Relaxed structures from a DFT study of O at the Σ5 (310)[001] symmetric tilt grain boundary in fcc Ir

They can include metastable forms and reference structures, such as a clean host or a free molecule. Learned potentials proposed many of the starting structures, and made any amorphous part.

A slab (Ir176), relaxed in r2SCAN with the first 24 atoms held:
176
Lattice="7.69 6.0794 0 -7.69 6.0794 0 0 0 39.18" pbc="T T F"
Ir -0.961 1.838 17.777
Ir -4.806 7.916 17.777
Ir -0.96 7.917 17.777
Ir 2.884 7.917 17.777
Ir -2.883 3.642 18.5
Ir 0.962 3.641 18.5
Ir -2.883 9.721 18.5
Ir 0.962 9.721 18.5
Ir -4.806 5.579 18.999
Ir -0.961 5.579 18.999
Ir 2.884 5.579 18.999
Ir 6.73 5.579 18.999
Ir -0.961 2.539 20.18
Ir 2.884 2.539 20.18
Ir -0.96 8.618 20.18
Ir 2.884 8.618 20.18
Ir -6.728 6.681 20.678
Ir -2.883 6.681 20.678
Ir 0.962 6.681 20.678
Ir 4.807 6.681 20.678
Ir -4.806 4.878 21.401
Ir -0.961 4.878 21.401
Ir 2.884 4.877 21.401
Ir -0.96 10.957 21.401
Ir -2.888 3.672 6.49
Ir 0.957 3.672 6.49
Ir -2.888 9.752 6.49
Ir 0.957 9.752 6.49
Ir -4.81 5.445 7.029
Ir -0.965 5.445 7.029
Ir 2.88 5.445 7.029
Ir 6.725 5.445 7.029
Ir 0.959 1.214 7.559
Ir -2.886 7.293 7.559
Ir 0.959 7.293 7.559
Ir 4.804 7.293 7.559
Ir -0.965 3.027 8.088
Ir 2.88 3.026 8.088
Ir -0.965 9.106 8.088
Ir 2.88 9.106 8.088
Ir -2.885 4.9 8.759
Ir 0.96 4.9 8.759
Ir 4.805 4.9 8.759
Ir 0.96 10.979 8.759
Ir -4.807 6.736 9.355
Ir -0.962 6.736 9.355
Ir 2.883 6.736 9.355
Ir 6.728 6.736 9.355
Ir -2.885 2.44 9.961
Ir 0.96 2.44 9.961
Ir -2.885 8.519 9.961
Ir 0.96 8.519 9.961
Ir -4.807 4.262 10.563
Ir -0.962 4.262 10.563
Ir 2.883 4.262 10.563
Ir -0.962 10.342 10.563
Ir -6.73 6.092 11.166
Ir -2.885 6.092 11.166
Ir 0.96 6.092 11.166
Ir 4.805 6.092 11.166
Ir -0.963 1.833 11.796
Ir -4.808 7.913 11.796
Ir -0.963 7.913 11.796
Ir 2.882 7.913 11.796
Ir -2.885 3.655 12.393
Ir 0.96 3.655 12.393
Ir -2.885 9.735 12.393
Ir 0.96 9.735 12.393
Ir -4.806 5.466 12.983
Ir -0.961 5.466 12.983
Ir 2.883 5.466 12.983
Ir 6.728 5.466 12.983
Ir 0.96 1.23 13.616
Ir -2.885 7.309 13.616
Ir 0.96 7.309 13.616
Ir 4.805 7.309 13.616
Ir -0.962 3.044 14.23
Ir 2.883 3.044 14.23
Ir -0.962 9.124 14.23
Ir 2.883 9.124 14.23
Ir -2.885 4.872 14.826
Ir 0.96 4.872 14.826
Ir 4.805 4.872 14.827
Ir 0.96 10.952 14.826
Ir -4.806 6.686 15.397
Ir -0.961 6.686 15.398
Ir 2.884 6.686 15.398
Ir 6.729 6.686 15.398
Ir -2.884 2.422 16.051
Ir 0.961 2.422 16.051
Ir -2.884 8.502 16.051
Ir 0.961 8.502 16.051
Ir -4.805 4.273 16.672
Ir -0.96 4.273 16.672
Ir 2.885 4.273 16.673
Ir -0.96 10.353 16.672
Ir -6.728 6.066 17.274
Ir -2.884 6.066 17.274
Ir 0.962 6.066 17.275
Ir 4.807 6.066 17.275
Ir -2.882 3.027 21.904
Ir 0.961 3.027 21.908
Ir -2.883 9.105 21.905
Ir 0.961 9.106 21.904
Ir -0.959 1.233 22.505
Ir -4.806 7.313 22.504
Ir -0.961 7.312 22.509
Ir 2.883 7.312 22.501
Ir -6.73 5.463 23.126
Ir -2.883 5.465 23.124
Ir 0.96 5.462 23.128
Ir 4.807 5.463 23.128
Ir -0.964 3.646 23.78
Ir 2.886 3.647 23.783
Ir -0.961 9.726 23.785
Ir 2.883 9.729 23.772
Ir 0.96 1.835 24.354
Ir -2.883 7.911 24.354
Ir 0.959 7.911 24.351
Ir 4.804 7.914 24.35
Ir -4.807 6.086 24.944
Ir 2.882 6.087 24.945
Ir -0.963 6.077 24.956
Ir 6.73 6.086 24.951
Ir -2.894 4.268 25.557
Ir 0.964 4.269 25.567
Ir 4.807 4.27 25.564
Ir 0.964 10.352 25.563
Ir -0.959 2.432 26.197
Ir 2.886 2.428 26.197
Ir -0.963 8.509 26.201
Ir 2.879 8.514 26.174
Ir -6.729 6.697 26.784
Ir -2.887 6.703 26.783
Ir 0.957 6.698 26.773
Ir 4.808 6.697 26.779
Ir -4.809 4.877 27.389
Ir -0.979 4.882 27.391
Ir 2.89 4.873 27.392
Ir -0.959 10.947 27.389
Ir -2.883 3.061 27.991
Ir 0.953 3.058 28.002
Ir -2.88 9.129 28.021
Ir 0.966 9.132 28.006
Ir -0.961 1.223 28.631
Ir -4.803 7.298 28.616
Ir -0.964 7.299 28.62
Ir 2.886 7.309 28.588
Ir -6.733 5.482 29.24
Ir -2.894 5.483 29.231
Ir 0.952 5.481 29.214
Ir 4.83 5.485 29.234
Ir -0.962 3.692 29.828
Ir 2.904 3.675 29.811
Ir 2.874 9.767 29.826
Ir -0.963 9.798 29.859
Ir 4.788 7.953 30.34
Ir 0.994 1.831 30.359
Ir -2.872 7.946 30.437
Ir 0.937 7.925 30.41
Ir 2.849 6.072 30.924
Ir -4.83 6.058 31.091
Ir 6.764 6.114 31.133
Ir -0.943 6.008 31.157
Ir -2.91 4.226 31.642
Ir 0.961 4.188 31.636
Ir 0.968 10.291 31.575
Ir 4.81 4.279 31.67
Ir 2.866 2.398 32.17
Ir -0.953 8.456 32.151
Ir 2.901 8.46 32.169
Ir -2.173 1.807 32.74
Ir 0.253 1.846 32.711
Ir -2.922 6.699 32.68
Ir 1.077 6.671 32.703
Ir 3.833 6.143 33.181

A slab (Ir176O), relaxed in r2SCAN with the first 24 atoms held:
177
Lattice="7.69 6.0794 0 -7.69 6.0794 0 0 0 39.18" pbc="T T F"
Ir -0.961 1.838 17.777
Ir -4.806 7.916 17.777
Ir -0.96 7.917 17.777
Ir 2.884 7.917 17.777
Ir -2.883 3.642 18.5
Ir 0.962 3.641 18.5
Ir -2.883 9.721 18.5
Ir 0.962 9.721 18.5
Ir -4.806 5.579 18.999
Ir -0.961 5.579 18.999
Ir 2.884 5.579 18.999
Ir 6.73 5.579 18.999
Ir -0.961 2.539 20.18
Ir 2.884 2.539 20.18
Ir -0.96 8.618 20.18
Ir 2.884 8.618 20.18
Ir -6.728 6.681 20.678
Ir -2.883 6.681 20.678
Ir 0.962 6.681 20.678
Ir 4.807 6.681 20.678
Ir -4.806 4.878 21.401
Ir -0.961 4.878 21.401
Ir 2.884 4.877 21.401
Ir -0.96 10.957 21.401
O -3.811 6.615 5.965
Ir -2.84 3.598 6.489
Ir 0.973 3.672 6.492
Ir 0.948 9.734 6.501
Ir -2.897 9.84 6.466
Ir -4.912 5.398 6.883
Ir -0.922 5.419 7.035
Ir 2.876 5.454 7.033
Ir 6.721 5.459 7.04
Ir -2.795 7.351 7.472
Ir 0.926 1.221 7.576
Ir 0.964 7.292 7.561
Ir 4.801 7.283 7.566
Ir -0.947 3.016 8.105
Ir 2.884 3.038 8.12
Ir -0.976 9.101 8.082
Ir 2.887 9.123 8.09
Ir -2.882 4.897 8.734
Ir 0.967 10.973 8.748
Ir 0.977 4.898 8.779
Ir 4.802 4.9 8.772
Ir -0.972 6.738 9.344
Ir -4.813 6.731 9.357
Ir 2.884 6.732 9.364
Ir 6.725 6.725 9.374
Ir -2.893 8.505 9.941
Ir -2.89 2.446 9.957
Ir 0.964 2.438 9.962
Ir 0.964 8.523 9.96
Ir -4.802 4.266 10.552
Ir -0.965 4.27 10.561
Ir 2.885 4.265 10.577
Ir -0.975 10.334 10.575
Ir -6.727 6.087 11.158
Ir -2.887 6.09 11.152
Ir 0.962 6.095 11.173
Ir 4.803 6.096 11.174
Ir -0.964 1.835 11.797
Ir -4.803 7.91 11.792
Ir -0.965 7.912 11.791
Ir 2.88 7.915 11.797
Ir -2.885 3.656 12.392
Ir 0.952 3.658 12.391
Ir -2.883 9.737 12.402
Ir 0.959 9.736 12.392
Ir -4.807 5.465 12.98
Ir -0.963 5.467 12.983
Ir 2.882 5.466 12.989
Ir 6.735 5.469 12.98
Ir 0.962 1.23 13.615
Ir -2.882 7.308 13.613
Ir 0.959 7.311 13.617
Ir 4.804 7.311 13.619
Ir -0.964 3.044 14.231
Ir 2.884 3.042 14.224
Ir -0.959 9.124 14.23
Ir 2.883 9.124 14.23
Ir -2.885 4.873 14.825
Ir 0.96 4.871 14.828
Ir 4.804 4.872 14.828
Ir 0.963 10.952 14.826
Ir -4.806 6.687 15.396
Ir -0.961 6.686 15.397
Ir 2.882 6.686 15.399
Ir 6.73 6.686 15.397
Ir -2.884 2.422 16.052
Ir 0.96 2.422 16.051
Ir -2.883 8.501 16.051
Ir 0.961 8.504 16.053
Ir -4.804 4.273 16.673
Ir -0.961 4.273 16.673
Ir 2.883 4.272 16.672
Ir -0.96 10.353 16.672
Ir -6.728 6.067 17.274
Ir -2.884 6.066 17.275
Ir 0.961 6.066 17.274
Ir 4.806 6.065 17.271
Ir -2.884 3.026 21.904
Ir 0.961 3.026 21.904
Ir -2.884 9.106 21.904
Ir 0.961 9.106 21.904
Ir -0.961 1.233 22.507
Ir -4.806 7.313 22.507
Ir -0.961 7.313 22.507
Ir 2.884 7.313 22.507
Ir -6.729 5.462 23.128
Ir -2.884 5.462 23.128
Ir 0.961 5.462 23.128
Ir 4.806 5.462 23.127
Ir -0.961 3.646 23.781
Ir 2.884 3.646 23.781
Ir -0.961 9.725 23.781
Ir 2.884 9.725 23.781
Ir 0.96 1.832 24.352
Ir -2.885 7.912 24.352
Ir 0.96 7.912 24.352
Ir 4.805 7.912 24.352
Ir -4.807 6.084 24.949
Ir -0.962 6.084 24.949
Ir 2.883 6.084 24.949
Ir 6.728 6.084 24.949
Ir -2.885 4.27 25.563
Ir 0.96 4.269 25.563
Ir 4.805 4.27 25.563
Ir 0.96 10.349 25.563
Ir -0.961 2.426 26.195
Ir 2.884 2.426 26.195
Ir -0.961 8.506 26.195
Ir 2.884 8.506 26.195
Ir -6.73 6.695 26.785
Ir -2.885 6.695 26.785
Ir 0.96 6.695 26.785
Ir 4.805 6.695 26.785
Ir -4.808 4.873 27.383
Ir -0.963 4.873 27.383
Ir 2.882 4.873 27.383
Ir -0.963 10.952 27.383
Ir -2.885 3.053 28.012
Ir 0.96 3.053 28.013
Ir -2.885 9.132 28.012
Ir 0.96 9.132 28.013
Ir -0.962 1.223 28.616
Ir -4.807 7.302 28.616
Ir -0.962 7.302 28.616
Ir 2.883 7.302 28.616
Ir -6.73 5.48 29.218
Ir -2.885 5.48 29.218
Ir 0.96 5.479 29.218
Ir 4.805 5.479 29.218
Ir -0.962 3.697 29.824
Ir 2.883 3.697 29.824
Ir -0.962 9.776 29.824
Ir 2.883 9.776 29.824
Ir 0.96 1.86 30.42
Ir -2.885 7.939 30.419
Ir 0.96 7.939 30.419
Ir 4.805 7.939 30.419
Ir -4.81 6.066 31.091
Ir -0.965 6.066 31.091
Ir 2.88 6.066 31.091
Ir 6.725 6.066 31.091
Ir -2.886 4.253 31.62
Ir 0.959 4.253 31.62
Ir 4.804 4.253 31.62
Ir 0.959 10.333 31.62
Ir 2.88 2.406 32.15
Ir -0.965 8.485 32.15
Ir 2.88 8.485 32.15
Ir -0.965 2.406 32.15
Ir -6.733 6.712 32.689
Ir -2.888 6.712 32.689
Ir 0.957 6.712 32.689
Ir 4.802 6.712 32.689

A slab (Ir176O), relaxed in r2SCAN with the first 24 atoms held:
177
Lattice="7.69 6.0794 0 -7.69 6.0794 0 0 0 39.18" pbc="T T F"
Ir -0.961 1.838 17.777
Ir -4.806 7.916 17.777
Ir -0.96 7.917 17.777
Ir 2.884 7.917 17.777
Ir -2.883 3.642 18.5
Ir 0.962 3.641 18.5
Ir -2.883 9.721 18.5
Ir 0.962 9.721 18.5
Ir -4.806 5.579 18.999
Ir -0.961 5.579 18.999
Ir 2.884 5.579 18.999
Ir 6.73 5.579 18.999
Ir -0.961 2.539 20.18
Ir 2.884 2.539 20.18
Ir -0.96 8.618 20.18
Ir 2.884 8.618 20.18
Ir -6.728 6.681 20.678
Ir -2.883 6.681 20.678
Ir 0.962 6.681 20.678
Ir 4.807 6.681 20.678
Ir -4.806 4.878 21.401
Ir -0.961 4.878 21.401
Ir 2.884 4.877 21.401
Ir -0.96 10.957 21.401
Ir -2.888 3.672 6.49
Ir 0.957 3.672 6.49
Ir -2.888 9.752 6.49
Ir 0.957 9.752 6.49
Ir -4.81 5.446 7.029
Ir -0.965 5.446 7.029
Ir 2.88 5.446 7.029
Ir 6.725 5.446 7.029
Ir 0.959 1.214 7.559
Ir -2.886 7.293 7.559
Ir 0.959 7.293 7.559
Ir 4.804 7.293 7.559
Ir -0.965 3.027 8.088
Ir 2.88 3.027 8.088
Ir -0.965 9.106 8.088
Ir 2.88 9.106 8.088
Ir -2.885 4.9 8.759
Ir 0.96 4.9 8.759
Ir 4.805 4.9 8.759
Ir 0.96 10.979 8.759
Ir -4.807 6.737 9.355
Ir -0.962 6.737 9.355
Ir 2.883 6.737 9.355
Ir 6.728 6.737 9.355
Ir -2.885 2.44 9.96
Ir 0.96 2.44 9.96
Ir -2.885 8.519 9.961
Ir 0.96 8.519 9.96
Ir -4.807 4.262 10.563
Ir -0.962 4.262 10.563
Ir 2.883 4.262 10.563
Ir -0.962 10.342 10.563
Ir -6.73 6.092 11.166
Ir -2.885 6.092 11.166
Ir 0.96 6.092 11.166
Ir 4.805 6.092 11.166
Ir -0.963 1.833 11.796
Ir -4.808 7.913 11.796
Ir -0.963 7.913 11.796
Ir 2.882 7.913 11.796
Ir -2.885 3.656 12.393
Ir 0.96 3.655 12.393
Ir -2.885 9.735 12.393
Ir 0.96 9.735 12.393
Ir -4.806 5.466 12.983
Ir -0.961 5.466 12.983
Ir 2.884 5.466 12.983
Ir 6.729 5.466 12.983
Ir 0.96 1.23 13.616
Ir -2.885 7.309 13.616
Ir 0.96 7.309 13.616
Ir 4.805 7.309 13.616
Ir -0.962 3.044 14.23
Ir 2.883 3.044 14.23
Ir -0.962 9.124 14.23
Ir 2.883 9.124 14.23
Ir -2.885 4.872 14.826
Ir 0.96 4.872 14.826
Ir 4.805 4.872 14.826
Ir 0.96 10.952 14.826
Ir -4.806 6.686 15.397
Ir -0.961 6.686 15.398
Ir 2.884 6.686 15.398
Ir 6.729 6.686 15.398
Ir -2.884 2.422 16.051
Ir 0.961 2.422 16.051
Ir -2.884 8.502 16.051
Ir 0.961 8.502 16.051
Ir -4.805 4.273 16.672
Ir -0.961 4.273 16.672
Ir 2.885 4.273 16.672
Ir -0.961 10.353 16.672
Ir -6.729 6.066 17.274
Ir -2.884 6.066 17.274
Ir 0.961 6.066 17.275
Ir 4.806 6.066 17.275
Ir -2.884 3.026 21.905
Ir 0.961 3.026 21.904
Ir -2.883 9.106 21.905
Ir 0.962 9.104 21.907
Ir -0.959 1.233 22.506
Ir -4.807 7.313 22.505
Ir -0.961 7.312 22.507
Ir 2.885 7.312 22.507
Ir -6.729 5.46 23.13
Ir -2.885 5.462 23.127
Ir 0.961 5.461 23.128
Ir 4.807 5.462 23.127
Ir -0.962 3.646 23.781
Ir 2.884 3.646 23.782
Ir -0.962 9.726 23.78
Ir 2.884 9.726 23.78
Ir 0.96 1.833 24.354
Ir -2.885 7.911 24.352
Ir 0.96 7.911 24.354
Ir 4.806 7.912 24.352
Ir -4.809 6.085 24.948
Ir -0.963 6.083 24.949
Ir 2.884 6.083 24.949
Ir 6.729 6.085 24.948
Ir -2.886 4.269 25.562
Ir 0.96 4.27 25.566
Ir 4.806 4.27 25.562
Ir 0.961 10.348 25.563
Ir -0.962 2.428 26.197
Ir 2.884 2.427 26.197
Ir -0.967 8.508 26.193
Ir 2.889 8.509 26.192
Ir -6.731 6.697 26.788
Ir -2.885 6.696 26.784
Ir 0.96 6.691 26.787
Ir 4.805 6.696 26.784
Ir -4.805 4.877 27.384
Ir -0.963 4.87 27.386
Ir 2.88 4.87 27.386
Ir -0.966 10.956 27.384
Ir -2.883 3.052 28.016
Ir 0.96 3.054 28.017
Ir -2.887 9.131 28.014
Ir 0.96 9.144 27.988
Ir -0.964 1.219 28.62
Ir -4.806 7.298 28.62
Ir -0.954 7.311 28.599
Ir 2.874 7.311 28.598
Ir -6.73 5.486 29.222
Ir -2.878 5.477 29.218
Ir 0.959 5.467 29.241
Ir 4.797 5.477 29.217
Ir -0.96 3.693 29.84
Ir 2.88 3.693 29.838
Ir -0.956 9.774 29.821
Ir 2.876 9.773 29.822
Ir 0.96 1.874 30.426
Ir -2.874 7.943 30.419
Ir 0.959 7.941 30.407
Ir 4.793 7.942 30.42
Ir -0.976 6.093 31.04
Ir 2.892 6.093 31.041
Ir -4.808 6.055 31.089
Ir 6.724 6.055 31.089
Ir -2.885 4.256 31.617
Ir 4.804 4.257 31.617
Ir 0.959 10.329 31.614
Ir 0.96 4.191 31.727
Ir -0.986 2.376 32.155
Ir 2.902 2.376 32.154
Ir -0.955 8.475 32.158
Ir 2.87 8.474 32.158
Ir -6.732 6.691 32.686
Ir -2.879 6.704 32.686
Ir 0.957 6.734 32.737
Ir 4.794 6.703 32.687
O 0.953 5.067 33.534

A slab (Ir176O), relaxed in r2SCAN with the first 24 atoms held:
177
Lattice="7.69 6.0794 0 -7.69 6.0794 0 0 0 39.18" pbc="T T F"
Ir -0.961 1.838 17.777
Ir -4.806 7.916 17.777
Ir -0.96 7.917 17.777
Ir 2.884 7.917 17.777
Ir -2.883 3.642 18.5
Ir 0.962 3.641 18.5
Ir -2.883 9.721 18.5
Ir 0.962 9.721 18.5
Ir -4.806 5.579 18.999
Ir -0.961 5.579 18.999
Ir 2.884 5.579 18.999
Ir 6.73 5.579 18.999
Ir -0.961 2.539 20.18
Ir 2.884 2.539 20.18
Ir -0.96 8.618 20.18
Ir 2.884 8.618 20.18
Ir -6.728 6.681 20.678
Ir -2.883 6.681 20.678
Ir 0.962 6.681 20.678
Ir 4.807 6.681 20.678
Ir -4.806 4.878 21.401
Ir -0.961 4.878 21.401
Ir 2.884 4.877 21.401
Ir -0.96 10.957 21.401
Ir -2.888 3.672 6.491
Ir 0.957 3.672 6.491
Ir -2.888 9.751 6.491
Ir 0.957 9.751 6.491
Ir -4.81 5.445 7.03
Ir -0.965 5.445 7.03
Ir 2.88 5.445 7.03
Ir 6.725 5.445 7.03
Ir 0.959 1.213 7.56
Ir -2.886 7.293 7.56
Ir 0.959 7.293 7.56
Ir 4.804 7.293 7.56
Ir -0.965 3.026 8.089
Ir 2.88 3.026 8.089
Ir -0.965 9.105 8.089
Ir 2.88 9.105 8.089
Ir -2.885 4.899 8.76
Ir 0.96 4.899 8.76
Ir 4.805 4.899 8.76
Ir 0.96 10.979 8.76
Ir -4.807 6.736 9.356
Ir -0.962 6.736 9.355
Ir 2.883 6.736 9.356
Ir 6.728 6.736 9.356
Ir -2.885 2.439 9.961
Ir 0.96 2.439 9.961
Ir -2.885 8.519 9.961
Ir 0.96 8.519 9.961
Ir -4.807 4.262 10.564
Ir -0.962 4.262 10.564
Ir 2.883 4.262 10.564
Ir -0.962 10.341 10.564
Ir -6.73 6.092 11.167
Ir -2.885 6.092 11.167
Ir 0.96 6.092 11.167
Ir 4.805 6.092 11.167
Ir -0.963 1.833 11.796
Ir -4.808 7.912 11.796
Ir -0.963 7.912 11.796
Ir 2.882 7.912 11.796
Ir -2.885 3.655 12.394
Ir 0.96 3.655 12.394
Ir -2.885 9.735 12.394
Ir 0.96 9.735 12.394
Ir -4.806 5.466 12.984
Ir -0.961 5.466 12.984
Ir 2.884 5.466 12.984
Ir 6.729 5.466 12.984
Ir 0.96 1.23 13.616
Ir -2.884 7.309 13.616
Ir 0.96 7.309 13.616
Ir 4.805 7.309 13.616
Ir -0.962 3.044 14.231
Ir 2.883 3.044 14.23
Ir -0.962 9.123 14.23
Ir 2.883 9.123 14.23
Ir -2.885 4.872 14.827
Ir 0.96 4.872 14.827
Ir 4.805 4.872 14.827
Ir 0.96 10.951 14.827
Ir -4.806 6.686 15.398
Ir -0.961 6.685 15.398
Ir 2.884 6.685 15.398
Ir 6.729 6.685 15.398
Ir -2.884 2.422 16.051
Ir 0.961 2.422 16.051
Ir -2.884 8.502 16.052
Ir 0.961 8.502 16.051
Ir -4.805 4.273 16.672
Ir -0.961 4.273 16.672
Ir 2.884 4.273 16.672
Ir -0.961 10.352 16.672
Ir -6.729 6.066 17.275
Ir -2.883 6.066 17.275
Ir 0.961 6.066 17.275
Ir 4.807 6.066 17.275
Ir -2.884 3.027 21.904
Ir 0.961 3.027 21.904
Ir -2.883 9.106 21.902
Ir 0.961 9.107 21.902
Ir -0.96 1.232 22.504
Ir -4.805 7.314 22.507
Ir -0.96 7.312 22.508
Ir 2.884 7.314 22.507
Ir -6.728 5.462 23.129
Ir -2.885 5.463 23.126
Ir 0.962 5.463 23.125
Ir 4.805 5.462 23.128
Ir -0.961 3.646 23.776
Ir 2.884 3.645 23.782
Ir -0.961 9.726 23.782
Ir 2.885 9.725 23.782
Ir 0.961 1.833 24.352
Ir -2.886 7.915 24.352
Ir 0.963 7.914 24.353
Ir 4.806 7.911 24.352
Ir -4.804 6.084 24.95
Ir -0.961 6.087 24.94
Ir 2.883 6.084 24.949
Ir 6.729 6.084 24.947
Ir -2.877 4.27 25.562
Ir 0.955 4.27 25.563
Ir 4.805 4.269 25.564
Ir 0.963 10.349 25.564
Ir -0.96 2.426 26.192
Ir 2.882 2.429 26.2
Ir -0.961 8.506 26.194
Ir 2.888 8.507 26.199
Ir -6.727 6.693 26.782
Ir -2.886 6.7 26.788
Ir 0.963 6.7 26.787
Ir 4.805 6.693 26.782
Ir -4.797 4.873 27.387
Ir -0.961 4.88 27.363
Ir 2.874 4.875 27.387
Ir -0.961 10.951 27.378
Ir -2.877 3.056 28.014
Ir 0.955 3.056 28.014
Ir -2.892 9.131 28.012
Ir 0.97 9.129 28.011
Ir -0.961 1.227 28.602
Ir -4.808 7.294 28.629
Ir -0.961 7.308 28.619
Ir 2.888 7.294 28.629
Ir -6.725 5.476 29.213
Ir -2.869 5.48 29.208
Ir 0.948 5.481 29.208
Ir 4.804 5.476 29.215
Ir 2.879 3.706 29.831
Ir -0.96 9.759 29.813
Ir 2.89 9.787 29.831
Ir -0.961 3.687 29.852
Ir 0.967 1.864 30.406
Ir -2.891 7.932 30.426
Ir 0.97 7.933 30.427
Ir 4.8 7.943 30.405
Ir 6.73 6.044 30.983
Ir -0.962 6.077 31.082
Ir -4.854 6.066 31.166
Ir 2.927 6.067 31.162
Ir 4.809 4.24 31.61
Ir -2.891 4.27 31.619
Ir 0.967 4.27 31.618
Ir 0.957 10.319 31.609
Ir 2.867 2.402 32.151
Ir -0.963 2.457 32.178
Ir -0.962 8.485 32.151
Ir 2.9 8.48 32.152
Ir -6.844 6.716 32.718
Ir -2.882 6.706 32.69
Ir 0.957 6.707 32.692
Ir 4.921 6.715 32.715
O -0.963 1.134 33.702

A slab (Ir175O), relaxed in r2SCAN with the first 24 atoms held:
176
Lattice="7.69 6.0794 0 -7.69 6.0794 0 0 0 39.18" pbc="T T F"
Ir -0.961 1.838 17.777
Ir -4.806 7.916 17.777
Ir -0.96 7.917 17.777
Ir 2.884 7.917 17.777
Ir -2.883 3.642 18.5
Ir 0.962 3.641 18.5
Ir -2.883 9.721 18.5
Ir 0.962 9.721 18.5
Ir -4.806 5.579 18.999
Ir -0.961 5.579 18.999
Ir 2.884 5.579 18.999
Ir 6.73 5.579 18.999
Ir -0.961 2.539 20.18
Ir 2.884 2.539 20.18
Ir -0.96 8.618 20.18
Ir 2.884 8.618 20.18
Ir -6.728 6.681 20.678
Ir -2.883 6.681 20.678
Ir 0.962 6.681 20.678
Ir 4.807 6.681 20.678
Ir -4.806 4.878 21.401
Ir -0.961 4.878 21.401
Ir 2.884 4.877 21.401
Ir -0.96 10.957 21.401
Ir -2.888 3.673 6.489
Ir 0.957 3.672 6.489
Ir -2.888 9.752 6.489
Ir 0.957 9.752 6.489
Ir -4.81 5.446 7.029
Ir -0.965 5.446 7.029
Ir 2.88 5.446 7.029
Ir 6.725 5.446 7.029
Ir 0.959 1.214 7.558
Ir -2.886 7.293 7.558
Ir 0.959 7.293 7.558
Ir 4.804 7.293 7.558
Ir -0.965 3.027 8.088
Ir 2.88 3.027 8.088
Ir -0.965 9.106 8.088
Ir 2.88 9.106 8.088
Ir -2.885 4.9 8.759
Ir 0.96 4.9 8.759
Ir 4.805 4.9 8.759
Ir 0.96 10.979 8.759
Ir -4.807 6.737 9.355
Ir -0.962 6.737 9.355
Ir 2.883 6.737 9.355
Ir 6.728 6.737 9.355
Ir -2.885 2.44 9.96
Ir 0.96 2.44 9.96
Ir -2.885 8.52 9.96
Ir 0.96 8.519 9.96
Ir -4.807 4.262 10.563
Ir -0.962 4.262 10.563
Ir 2.883 4.263 10.563
Ir -0.962 10.342 10.563
Ir -6.73 6.092 11.166
Ir -2.885 6.092 11.166
Ir 0.96 6.093 11.166
Ir 4.805 6.092 11.166
Ir -0.963 1.833 11.796
Ir -4.808 7.913 11.796
Ir -0.963 7.913 11.796
Ir 2.882 7.913 11.796
Ir -2.885 3.655 12.393
Ir 0.96 3.656 12.393
Ir -2.885 9.735 12.393
Ir 0.96 9.735 12.393
Ir -4.806 5.466 12.983
Ir -0.962 5.466 12.983
Ir 2.884 5.466 12.983
Ir 6.728 5.466 12.983
Ir 0.96 1.23 13.615
Ir -2.885 7.309 13.615
Ir 0.96 7.309 13.616
Ir 4.805 7.309 13.616
Ir -0.962 3.044 14.23
Ir 2.883 3.044 14.23
Ir -0.962 9.124 14.23
Ir 2.883 9.124 14.23
Ir -2.885 4.872 14.826
Ir 0.96 4.872 14.826
Ir 4.805 4.872 14.827
Ir 0.96 10.952 14.826
Ir -4.806 6.686 15.397
Ir -0.961 6.686 15.397
Ir 2.884 6.685 15.398
Ir 6.729 6.686 15.397
Ir -2.884 2.422 16.051
Ir 0.961 2.422 16.051
Ir -2.884 8.502 16.051
Ir 0.961 8.502 16.051
Ir -4.805 4.273 16.672
Ir -0.96 4.273 16.672
Ir 2.885 4.273 16.672
Ir -0.961 10.353 16.672
Ir -6.728 6.066 17.274
Ir -2.883 6.066 17.275
Ir 0.961 6.066 17.274
Ir 4.807 6.066 17.275
Ir -2.884 3.027 21.901
Ir 0.962 3.026 21.905
Ir -2.883 9.106 21.908
Ir 0.961 9.106 21.905
Ir -0.963 1.234 22.505
Ir -4.805 7.313 22.505
Ir -0.961 7.314 22.505
Ir 2.886 7.311 22.508
Ir -6.73 5.463 23.127
Ir -2.884 5.462 23.127
Ir 0.96 5.462 23.126
Ir 4.807 5.458 23.135
Ir -0.962 3.645 23.779
Ir 2.883 3.645 23.784
Ir -0.96 9.725 23.781
Ir 2.884 9.726 23.78
Ir 0.96 1.832 24.352
Ir -2.884 7.912 24.352
Ir 0.959 7.913 24.351
Ir 4.806 7.911 24.353
Ir -4.806 6.086 24.949
Ir -0.962 6.083 24.947
Ir 2.882 6.084 24.942
Ir 6.728 6.083 24.947
Ir -2.886 4.268 25.561
Ir 0.96 4.27 25.559
Ir 4.808 4.264 25.585
Ir 0.96 10.349 25.561
Ir -0.96 2.426 26.194
Ir 2.884 2.421 26.202
Ir -0.962 8.507 26.197
Ir 2.884 8.505 26.193
Ir -6.727 6.696 26.782
Ir -2.883 6.694 26.786
Ir 0.955 6.699 26.782
Ir 4.805 6.696 26.779
Ir -4.806 4.874 27.383
Ir -0.966 4.871 27.383
Ir 2.866 4.879 27.379
Ir -0.949 10.956 27.403
Ir -2.883 3.05 28.007
Ir 0.969 3.054 28.002
Ir -2.89 9.132 28.002
Ir 0.957 9.133 28.012
Ir -0.958 1.211 28.616
Ir -4.801 7.291 28.638
Ir -0.97 7.295 28.616
Ir 2.878 7.306 28.611
Ir -6.712 5.483 29.222
Ir -2.888 5.493 29.249
Ir 0.96 5.48 29.21
Ir 4.784 5.478 29.2
Ir -0.961 3.698 29.816
Ir 2.882 3.671 29.847
Ir -0.974 9.778 29.82
Ir 2.888 9.786 29.822
Ir 0.939 1.873 30.375
Ir 0.964 7.939 30.402
Ir 4.81 7.912 30.406
Ir -2.867 7.922 30.453
Ir 6.727 6.04 31.116
Ir -0.992 6.085 31.079
Ir 2.886 6.06 31.071
Ir -4.73 6.048 31.165
Ir -2.866 4.191 31.557
Ir 4.805 4.227 31.62
Ir 0.943 4.256 31.621
Ir 0.966 10.317 31.61
Ir -0.951 2.383 32.129
Ir -0.93 8.49 32.124
Ir 2.882 8.47 32.137
Ir 2.874 2.454 32.165
Ir -6.741 6.738 32.678
Ir 0.938 6.71 32.664
Ir 4.793 6.693 32.688
O -4.774 6.795 33.157
